Relaxed structures from a DFT study of these cases:
- the reaction Ti* + 4 F* + Hhfac(g) → Ti vacancy + TiF3(hfac)(g) + HF(g) at a top Ti atom (originally bonded to 4 O and 2 F) on fluorinated anatase TiO2(101), with 10.3 F per nm²
- the reaction Ti* + 4 F* → Ti vacancy + TiF4(g) at a top Ti atom (originally bonded to 4 O and 2 F) on fluorinated anatase TiO2(101), with 10.3 F per nm²
- a top Ti atom (originally bonded to 4 O and 2 F) carrying 1 hfac (the surface has 1 F fewer) on fluorinated anatase TiO2(101), with 10.3 F per nm²
- the reaction Ti* + F* + Hhfac(g) → Ti(hfac)* + HF(g) at a top Ti atom (originally bonded to 4 O and 2 F) on fluorinated anatase TiO2(101), with 10.3 F per nm²
- the reaction Ti(hfac)* + 3 F* → Ti vacancy + TiF3(hfac)(g) at a top Ti atom (originally bonded to 4 O and 2 F) on fluorinated anatase TiO2(101), with 10.3 F per nm²

They can include metastable forms and reference structures, such as a clean host or a free molecule. Learned potentials proposed many of the starting structures, and made any amorphous part.

A slab (C5F29HO86Ti48), relaxed in r2SCAN+rVV10 with the first 42 atoms held:
169
Lattice="11.3252 0 0 0 10.2475 0 0 0 35" pbc="T T F"
F 3.767 3.546 6.002
F 7.538 3.544 6.002
F 11.314 3.545 6
F 1.879 8.669 6.002
F 5.65 8.667 6.001
F 9.429 8.669 6.001
F 3.764 1.224 7.089
F 7.542 1.224 7.09
F 11.317 1.224 7.089
F 1.877 6.347 7.089
F 5.652 6.347 7.089
F 9.429 6.348 7.089
Ti 3.766 3.128 7.697
Ti 7.542 3.128 7.697
Ti 11.317 3.127 7.695
Ti 1.878 8.25 7.697
Ti 5.652 8.25 7.696
Ti 9.428 8.251 7.696
O 1.878 3.411 7.979
O 5.653 3.412 7.981
O 9.428 3.411 7.98
O 3.765 8.535 7.982
O 7.541 8.535 7.98
O 11.316 8.536 7.98
O 3.765 4.921 8.495
O 7.541 4.921 8.493
O 11.316 4.92 8.493
O 1.878 10.044 8.495
O 5.653 10.044 8.493
O 9.428 10.045 8.494
Ti 3.766 0.142 8.724
Ti 7.541 0.141 8.724
Ti 11.317 0.142 8.724
Ti 1.879 5.265 8.725
Ti 5.654 5.265 8.725
Ti 9.43 5.266 8.725
O 3.767 1.957 9.402
O 7.542 1.957 9.403
O 11.316 1.958 9.403
O 1.879 7.081 9.402
O 5.655 7.081 9.403
O 9.43 7.081 9.403
O 1.876 4.926 10.567
O 5.651 4.927 10.568
O 9.427 4.926 10.567
O 7.544 10.05 10.569
O 11.318 10.049 10.568
O 3.769 10.05 10.566
Ti 3.764 1.681 11.264
Ti 7.537 1.674 11.261
Ti 11.313 1.68 11.264
Ti 1.881 6.804 11.265
Ti 5.657 6.803 11.263
Ti 9.431 6.803 11.264
O 1.876 2.028 11.465
O 5.651 2.028 11.466
O 9.424 2.024 11.464
O 3.769 7.151 11.463
O 7.545 7.152 11.464
O 11.318 7.153 11.464
O 3.763 3.506 12.032
O 7.538 3.504 12.029
O 11.313 3.504 12.028
O 1.882 8.628 12.031
O 5.657 8.629 12.028
O 9.432 8.628 12.037
Ti 1.875 3.857 12.22
Ti 5.652 3.858 12.225
Ti 9.422 3.852 12.22
Ti 3.771 8.98 12.219
Ti 7.544 8.973 12.236
Ti 11.319 8.983 12.221
O 3.757 0.592 12.903
O 7.528 0.588 12.91
O 11.304 0.592 12.906
O 1.884 5.716 12.903
O 5.668 5.721 12.906
O 9.433 5.713 12.903
O 1.867 3.565 14.098
O 5.647 3.57 14.097
O 9.421 3.557 14.092
O 0.004 8.688 14.1
O 3.785 8.683 14.091
O 7.544 8.679 14.108
Ti 3.756 0.303 14.772
Ti 7.526 0.288 14.769
Ti 11.305 0.298 14.775
Ti 1.888 5.425 14.772
Ti 5.666 5.429 14.775
Ti 9.438 5.416 14.767
O 5.641 0.646 14.983
O 9.416 0.646 14.969
O 1.864 0.66 14.965
O 3.776 5.79 14.956
O 7.553 5.775 14.982
O 11.324 5.775 14.967
O 3.756 2.125 15.547
O 7.53 2.122 15.535
O 1.882 7.247 15.549
O 9.44 7.247 15.533
O 11.303 2.123 15.552
O 5.669 7.245 15.585
Ti 1.864 2.474 15.747
Ti 9.412 2.462 15.75
Ti 3.775 7.598 15.742
Ti 11.322 7.592 15.745
Ti 5.644 2.476 15.756
Ti 7.564 7.576 15.794
O 9.452 4.348 16.418
O 1.908 4.366 16.426
O 5.665 4.369 16.421
O 3.703 9.483 16.407
O 7.53 9.471 16.438
O 11.275 9.479 16.436
O 1.858 2.221 17.614
O 5.661 2.232 17.607
O 9.39 2.195 17.617
O 3.765 7.348 17.612
O 11.305 7.321 17.613
O 7.638 7.329 17.662
Ti 9.423 4.05 18.249
Ti 3.726 9.196 18.245
Ti 1.916 4.067 18.26
Ti 5.718 4.108 18.262
Ti 7.482 9.178 18.256
Ti 11.275 9.181 18.268
O 5.598 9.611 18.378
O 0.018 4.406 18.491
O 3.8 4.428 18.498
O 7.576 4.436 18.489
O 1.844 9.532 18.493
O 9.378 9.474 18.581
O 3.717 0.79 19.037
O 11.27 0.766 19.015
O 5.702 5.926 19.024
O 9.446 5.863 19.032
O 7.51 0.761 19.066
O 1.908 5.901 19.053
Ti 9.381 1.048 19.336
Ti 1.838 1.066 19.315
Ti 5.604 1.085 19.291
Ti 0.073 6.177 19.293
Ti 3.863 6.201 19.31
Ti 7.671 6.249 19.514
F 1.897 2.974 19.907
F 5.637 2.975 19.889
F 9.436 2.971 19.912
F 0.046 8.083 19.893
F 3.798 8.124 19.893
F 7.043 8.097 19.86
F 5.585 0.617 20.983
F 1.804 0.652 21.015
F 9.419 0.668 21.045
O 7.167 5.068 20.988
F 3.836 5.81 21.021
F 11.312 5.778 21.018
O 8.758 7.079 21.084
F 7.416 2.478 22.128
C 7.586 4.813 22.169
C 9.006 6.712 22.252
F 10.544 8.524 22.384
F 5.637 3.593 22.684
C 6.963 3.554 22.782
C 8.503 5.557 22.866
C 9.861 7.663 23.112
H 8.789 5.297 23.871
F 10.705 6.963 23.877
F 9.032 8.345 23.924
F 7.293 3.429 24.072

A slab (C5F29HO86Ti48), relaxed in r2SCAN+rVV10 with the first 42 atoms held:
169
Lattice="11.3252 0 0 0 10.2475 0 0 0 35" pbc="T T F"
F 3.767 3.546 6.002
F 7.538 3.544 6.002
F 11.314 3.545 6
F 1.879 8.669 6.002
F 5.65 8.667 6.001
F 9.429 8.669 6.001
F 3.764 1.224 7.089
F 7.542 1.224 7.09
F 11.317 1.224 7.089
F 1.877 6.347 7.089
F 5.652 6.347 7.089
F 9.429 6.348 7.089
Ti 3.766 3.128 7.697
Ti 7.542 3.128 7.697
Ti 11.317 3.127 7.695
Ti 1.878 8.25 7.697
Ti 5.652 8.25 7.696
Ti 9.428 8.251 7.696
O 1.878 3.411 7.979
O 5.653 3.412 7.981
O 9.428 3.411 7.98
O 3.765 8.535 7.982
O 7.541 8.535 7.98
O 11.316 8.536 7.98
O 3.765 4.921 8.495
O 7.541 4.921 8.493
O 11.316 4.92 8.493
O 1.878 10.044 8.495
O 5.653 10.044 8.493
O 9.428 10.045 8.494
Ti 3.766 0.142 8.724
Ti 7.541 0.141 8.724
Ti 11.317 0.142 8.724
Ti 1.879 5.265 8.725
Ti 5.654 5.265 8.725
Ti 9.43 5.266 8.725
O 3.767 1.957 9.402
O 7.542 1.957 9.403
O 11.316 1.958 9.403
O 1.879 7.081 9.402
O 5.655 7.081 9.403
O 9.43 7.081 9.403
O 1.88 4.926 10.568
O 5.655 4.926 10.567
O 9.432 4.927 10.568
O 3.764 10.049 10.568
O 7.537 10.049 10.569
O 11.313 10.05 10.566
Ti 3.769 1.68 11.264
Ti 7.546 1.674 11.261
Ti 11.318 1.681 11.264
Ti 1.876 6.804 11.265
Ti 5.651 6.803 11.264
Ti 9.426 6.803 11.264
O 1.882 2.028 11.464
O 5.658 2.025 11.464
O 9.432 2.028 11.466
O 3.764 7.153 11.464
O 7.537 7.152 11.463
O 11.314 7.151 11.463
O 3.769 3.504 12.028
O 7.545 3.504 12.029
O 11.319 3.505 12.033
O 1.876 8.629 12.032
O 5.65 8.627 12.038
O 9.425 8.629 12.028
Ti 1.882 3.857 12.221
Ti 5.66 3.852 12.22
Ti 9.43 3.858 12.226
Ti 3.763 8.982 12.222
Ti 7.538 8.973 12.235
Ti 11.312 8.98 12.22
O 0.001 0.592 12.903
O 3.778 0.593 12.906
O 7.554 0.588 12.909
O 1.874 5.716 12.903
O 5.65 5.713 12.903
O 9.415 5.721 12.905
O 1.89 3.565 14.098
O 5.662 3.557 14.091
O 9.435 3.57 14.097
O 3.753 8.689 14.1
O 7.538 8.678 14.107
O 11.297 8.684 14.091
Ti 0 0.304 14.771
Ti 3.777 0.299 14.774
Ti 7.557 0.29 14.769
Ti 1.869 5.425 14.773
Ti 5.645 5.416 14.768
Ti 9.418 5.429 14.776
O 5.667 0.648 14.968
O 9.441 0.647 14.982
O 1.894 0.661 14.965
O 3.758 5.775 14.967
O 7.53 5.776 14.981
O 11.306 5.79 14.956
O 0.001 2.125 15.548
O 7.553 2.123 15.536
O 1.875 7.248 15.549
O 5.643 7.247 15.532
O 3.779 2.123 15.554
O 9.414 7.246 15.586
Ti 1.893 2.474 15.748
Ti 3.76 7.592 15.746
Ti 11.307 7.599 15.743
Ti 5.67 2.462 15.751
Ti 9.439 2.476 15.758
Ti 7.519 7.578 15.792
O 5.631 4.348 16.417
O 1.85 4.367 16.427
O 9.418 4.369 16.421
O 0.055 9.484 16.407
O 3.808 9.48 16.435
O 7.553 9.472 16.436
O 1.898 2.222 17.615
O 5.692 2.195 17.617
O 9.422 2.233 17.609
O 3.777 7.322 17.612
O 11.318 7.35 17.613
O 7.444 7.331 17.662
Ti 5.659 4.051 18.249
Ti 0.031 9.199 18.245
Ti 1.841 4.068 18.261
Ti 9.364 4.11 18.263
Ti 3.807 9.182 18.266
Ti 7.601 9.181 18.255
O 9.486 9.616 18.374
O 3.739 4.407 18.492
O 7.506 4.438 18.487
O 11.282 4.429 18.5
O 1.913 9.535 18.492
O 5.704 9.474 18.581
O 0.04 0.791 19.045
O 3.812 0.767 19.015
O 5.636 5.865 19.028
O 9.381 5.927 19.022
O 7.572 0.762 19.064
O 1.849 5.902 19.056
Ti 5.7 1.049 19.336
Ti 1.92 1.067 19.317
Ti 9.477 1.086 19.293
Ti 3.685 6.178 19.296
Ti 11.22 6.203 19.312
Ti 7.412 6.255 19.508
F 1.861 2.975 19.909
F 5.646 2.973 19.912
F 9.443 2.977 19.89
F 3.707 8.084 19.892
F 8.05 8.101 19.855
F 11.284 8.126 19.893
F 9.487 0.617 20.984
F 1.959 0.651 21.017
F 5.666 0.669 21.046
O 7.91 5.075 20.986
F 3.776 5.779 21.019
F 11.244 5.812 21.023
O 6.328 7.095 21.071
F 7.662 2.499 22.138
C 7.5 4.835 22.172
C 6.099 6.748 22.251
F 4.512 8.52 22.374
F 9.442 3.609 22.696
C 8.116 3.576 22.79
C 6.601 5.598 22.872
C 5.275 7.73 23.105
F 6.136 8.489 23.806
H 6.325 5.352 23.884
F 4.509 7.062 23.975
F 7.781 3.454 24.079

A slab (C5F29HO86Ti48), relaxed in r2SCAN+rVV10 with the first 42 atoms held:
169
Lattice="11.3252 0 0 0 10.2475 0 0 0 35" pbc="T T F"
F 3.767 3.546 6.002
F 7.538 3.544 6.002
F 11.314 3.545 6
F 1.879 8.669 6.002
F 5.65 8.667 6.001
F 9.429 8.669 6.001
F 3.764 1.224 7.089
F 7.542 1.224 7.09
F 11.317 1.224 7.089
F 1.877 6.347 7.089
F 5.652 6.347 7.089
F 9.429 6.348 7.089
Ti 3.766 3.128 7.697
Ti 7.542 3.128 7.697
Ti 11.317 3.127 7.695
Ti 1.878 8.25 7.697
Ti 5.652 8.25 7.696
Ti 9.428 8.251 7.696
O 1.878 3.411 7.979
O 5.653 3.412 7.981
O 9.428 3.411 7.98
O 3.765 8.535 7.982
O 7.541 8.535 7.98
O 11.316 8.536 7.98
O 3.765 4.921 8.495
O 7.541 4.921 8.493
O 11.316 4.92 8.493
O 1.878 10.044 8.495
O 5.653 10.044 8.493
O 9.428 10.045 8.494
Ti 3.766 0.142 8.724
Ti 7.541 0.141 8.724
Ti 11.317 0.142 8.724
Ti 1.879 5.265 8.725
Ti 5.654 5.265 8.725
Ti 9.43 5.266 8.725
O 3.767 1.957 9.402
O 7.542 1.957 9.403
O 11.316 1.958 9.403
O 1.879 7.081 9.402
O 5.655 7.081 9.403
O 9.43 7.081 9.403
O 1.878 4.926 10.567
O 5.654 4.926 10.568
O 9.428 4.926 10.567
O 3.767 10.049 10.568
O 7.541 10.049 10.567
O 11.316 10.049 10.568
Ti 3.767 1.678 11.264
Ti 7.541 1.677 11.263
Ti 11.316 1.679 11.264
Ti 1.879 6.803 11.265
Ti 5.653 6.802 11.264
Ti 9.429 6.802 11.264
O 1.879 2.026 11.464
O 5.654 2.026 11.465
O 9.428 2.026 11.465
O 3.766 7.152 11.464
O 7.542 7.151 11.463
O 11.316 7.152 11.465
O 3.767 3.504 12.029
O 7.541 3.504 12.031
O 11.316 3.504 12.028
O 1.879 8.628 12.032
O 5.654 8.628 12.032
O 9.428 8.628 12.033
Ti 1.879 3.854 12.22
Ti 5.654 3.856 12.224
Ti 9.428 3.854 12.223
Ti 3.767 8.98 12.223
Ti 7.541 8.978 12.223
Ti 11.316 8.98 12.223
O 3.767 0.591 12.906
O 7.54 0.587 12.906
O 11.315 0.592 12.906
O 1.879 5.715 12.903
O 5.656 5.716 12.906
O 9.426 5.716 12.905
O 1.878 3.559 14.092
O 5.652 3.563 14.097
O 9.431 3.561 14.094
O 3.769 8.684 14.097
O 7.541 8.68 14.101
O 11.317 8.685 14.098
Ti 3.766 0.295 14.775
Ti 7.54 0.292 14.773
Ti 11.315 0.295 14.775
Ti 1.879 5.421 14.772
Ti 5.653 5.416 14.775
Ti 9.43 5.417 14.772
O 5.653 0.643 14.976
O 9.428 0.645 14.972
O 1.878 0.651 14.969
O 3.768 5.776 14.966
O 7.541 5.773 14.974
O 11.316 5.775 14.966
O 3.768 2.121 15.55
O 7.54 2.123 15.524
O 1.879 7.245 15.548
O 9.429 7.245 15.548
O 11.314 2.121 15.551
O 5.656 7.245 15.555
Ti 1.878 2.469 15.744
Ti 5.656 2.463 15.756
Ti 9.425 2.463 15.752
Ti 3.768 7.59 15.752
Ti 7.543 7.588 15.753
Ti 11.316 7.591 15.75
O 1.88 4.357 16.416
O 5.65 4.354 16.431
O 9.427 4.352 16.424
O 3.759 9.478 16.428
O 7.543 9.476 16.435
O 11.313 9.479 16.43
O 1.88 2.212 17.61
O 5.69 2.199 17.61
O 9.392 2.198 17.61
O 3.77 7.328 17.616
O 7.55 7.32 17.627
O 11.315 7.328 17.611
Ti 5.655 4.042 18.263
Ti 1.879 4.058 18.252
Ti 9.425 4.052 18.257
Ti 3.767 9.18 18.262
Ti 7.537 9.181 18.267
Ti 11.316 9.177 18.263
O 3.759 4.421 18.467
O 7.537 4.364 18.523
O 11.322 4.414 18.463
O 1.877 9.512 18.506
O 5.652 9.527 18.497
O 9.424 9.511 18.524
O 3.761 0.763 19.03
O 11.316 0.765 19.016
O 9.425 5.885 19.02
O 7.54 0.761 19.075
O 1.876 5.893 19.06
O 5.659 5.876 19.062
Ti 1.878 1.058 19.316
Ti 9.429 1.055 19.339
Ti 3.76 6.179 19.323
Ti 7.532 6.187 19.321
Ti 11.31 6.175 19.315
Ti 5.651 1.053 19.357
F 5.467 2.943 19.889
F 1.878 2.969 19.899
F 9.586 2.96 19.889
F 0.002 8.077 19.908
F 3.774 8.086 19.909
F 7.486 8.087 19.91
F 5.612 0.587 21.035
F 9.477 0.642 21.035
F 1.866 0.653 21.016
F 11.269 5.725 21.012
F 3.78 5.756 21.022
O 7.637 5.717 21.077
O 7.514 2.982 21.536
F 9.344 7.702 21.964
C 8.112 5.727 22.296
C 7.945 3.29 22.625
C 8.458 7.127 22.793
F 7.36 7.891 22.814
C 8.276 4.634 23.072
F 7.703 1.019 23.304
C 8.214 2.181 23.675
F 9.541 2.04 23.845
F 8.983 7.107 24.018
H 8.671 4.772 24.067
F 7.686 2.522 24.866

A slab (C5F29HO86Ti48), relaxed in r2SCAN+rVV10 with the first 42 atoms held:
169
Lattice="11.3252 0 0 0 10.2475 0 0 0 35" pbc="T T F"
F 3.767 3.546 6.002
F 7.538 3.544 6.002
F 11.314 3.545 6
F 1.879 8.669 6.002
F 5.65 8.667 6.001
F 9.429 8.669 6.001
F 3.764 1.224 7.089
F 7.542 1.224 7.09
F 11.317 1.224 7.089
F 1.877 6.347 7.089
F 5.652 6.347 7.089
F 9.429 6.348 7.089
Ti 3.766 3.128 7.697
Ti 7.542 3.128 7.697
Ti 11.317 3.127 7.695
Ti 1.878 8.25 7.697
Ti 5.652 8.25 7.696
Ti 9.428 8.251 7.696
O 1.878 3.411 7.979
O 5.653 3.412 7.981
O 9.428 3.411 7.98
O 3.765 8.535 7.982
O 7.541 8.535 7.98
O 11.316 8.536 7.98
O 3.765 4.921 8.495
O 7.541 4.921 8.493
O 11.316 4.92 8.493
O 1.878 10.044 8.495
O 5.653 10.044 8.493
O 9.428 10.045 8.494
Ti 3.766 0.142 8.724
Ti 7.541 0.141 8.724
Ti 11.317 0.142 8.724
Ti 1.879 5.265 8.725
Ti 5.654 5.265 8.725
Ti 9.43 5.266 8.725
O 3.767 1.957 9.402
O 7.542 1.957 9.403
O 11.316 1.958 9.403
O 1.879 7.081 9.402
O 5.655 7.081 9.403
O 9.43 7.081 9.403
O 1.878 4.926 10.567
O 5.653 4.927 10.568
O 9.428 4.926 10.567
O 3.767 10.049 10.567
O 7.541 10.048 10.568
O 11.316 10.049 10.568
Ti 3.766 1.678 11.264
Ti 7.54 1.678 11.264
Ti 11.316 1.679 11.264
Ti 1.878 6.805 11.265
Ti 5.653 6.803 11.264
Ti 9.429 6.803 11.264
O 1.879 2.026 11.463
O 5.654 2.027 11.465
O 9.428 2.026 11.465
O 3.766 7.152 11.463
O 7.541 7.152 11.462
O 11.316 7.152 11.464
O 3.766 3.505 12.029
O 7.541 3.503 12.03
O 11.316 3.505 12.027
O 1.879 8.629 12.032
O 5.654 8.628 12.033
O 9.429 8.628 12.033
Ti 1.879 3.856 12.219
Ti 5.654 3.856 12.223
Ti 9.428 3.854 12.222
Ti 3.767 8.981 12.224
Ti 7.542 8.979 12.223
Ti 11.316 8.982 12.224
O 3.766 0.591 12.906
O 7.54 0.588 12.906
O 11.315 0.592 12.906
O 1.879 5.715 12.902
O 5.656 5.717 12.906
O 9.426 5.716 12.905
O 1.878 3.56 14.092
O 5.652 3.563 14.096
O 9.431 3.562 14.094
O 3.768 8.684 14.098
O 7.541 8.68 14.1
O 11.317 8.686 14.098
Ti 3.767 0.295 14.776
Ti 7.54 0.293 14.773
Ti 11.315 0.296 14.776
Ti 1.878 5.422 14.771
Ti 5.652 5.417 14.774
Ti 9.429 5.417 14.771
O 5.653 0.644 14.975
O 9.428 0.645 14.971
O 1.878 0.652 14.968
O 3.767 5.777 14.965
O 7.541 5.774 14.973
O 11.315 5.776 14.965
O 3.768 2.121 15.55
O 7.54 2.124 15.523
O 1.879 7.245 15.547
O 9.428 7.245 15.549
O 11.313 2.121 15.551
O 5.655 7.246 15.553
Ti 1.878 2.47 15.743
Ti 5.656 2.465 15.755
Ti 9.424 2.464 15.753
Ti 3.767 7.591 15.752
Ti 7.542 7.588 15.752
Ti 11.315 7.592 15.751
O 1.879 4.358 16.416
O 5.65 4.355 16.429
O 9.428 4.352 16.424
O 3.76 9.479 16.428
O 7.542 9.477 16.435
O 11.312 9.48 16.43
O 1.879 2.213 17.61
O 5.691 2.2 17.61
O 9.391 2.199 17.61
O 3.769 7.329 17.616
O 7.549 7.321 17.626
O 11.315 7.329 17.612
Ti 5.653 4.043 18.262
Ti 1.879 4.059 18.252
Ti 9.424 4.053 18.257
Ti 3.766 9.181 18.262
Ti 7.537 9.181 18.266
Ti 11.314 9.178 18.264
O 3.758 4.423 18.464
O 7.536 4.364 18.522
O 11.322 4.416 18.462
O 1.877 9.512 18.506
O 5.652 9.527 18.498
O 9.423 9.514 18.521
O 3.761 0.764 19.026
O 11.316 0.765 19.016
O 9.424 5.886 19.018
O 7.539 0.762 19.076
O 1.876 5.894 19.062
O 5.659 5.878 19.058
Ti 1.877 1.059 19.315
Ti 9.427 1.057 19.34
Ti 3.762 6.18 19.322
Ti 7.533 6.187 19.319
Ti 11.311 6.177 19.315
Ti 5.651 1.054 19.356
F 5.462 2.945 19.888
F 1.877 2.971 19.898
F 9.591 2.961 19.888
F 3.774 8.087 19.909
F 7.493 8.086 19.911
F 11.321 8.078 19.909
F 5.607 0.589 21.035
F 9.48 0.643 21.036
F 1.868 0.655 21.015
F 11.266 5.728 21.011
F 3.784 5.755 21.021
O 7.632 5.713 21.074
O 7.515 2.972 21.518
F 9.312 7.69 22.019
C 8.062 5.721 22.309
C 7.881 3.283 22.629
C 8.395 7.12 22.817
F 7.3 7.889 22.797
C 8.194 4.627 23.09
F 7.656 1.001 23.277
C 8.071 2.182 23.703
F 9.372 2.093 24.034
H 8.55 4.764 24.1
F 8.876 7.1 24.059
F 7.389 2.5 24.82

A molecule (C5F9HO2Ti), relaxed in r2SCAN+rVV10:
18
C5F9HO2Ti
Ti 2.447 0.148 0.261
F 2.801 0.363 1.961
F 3.163 -1.281 -0.453
F 3.5 1.381 -0.423
O 0.86 -1.051 0.835
C -0.374 -1.018 0.63
C -1.16 -2.163 1.287
F -0.994 -2.123 2.612
F -0.712 -3.338 0.838
F -2.47 -2.083 1.024
C -1.045 -0.048 -0.122
C -0.303 0.964 -0.695
C -0.988 2.053 -1.529
F -2.312 1.87 -1.594
F -0.755 3.252 -0.99
F -0.502 2.045 -2.773
O 0.958 1.12 -0.615
H -2.113 -0.089 -0.252
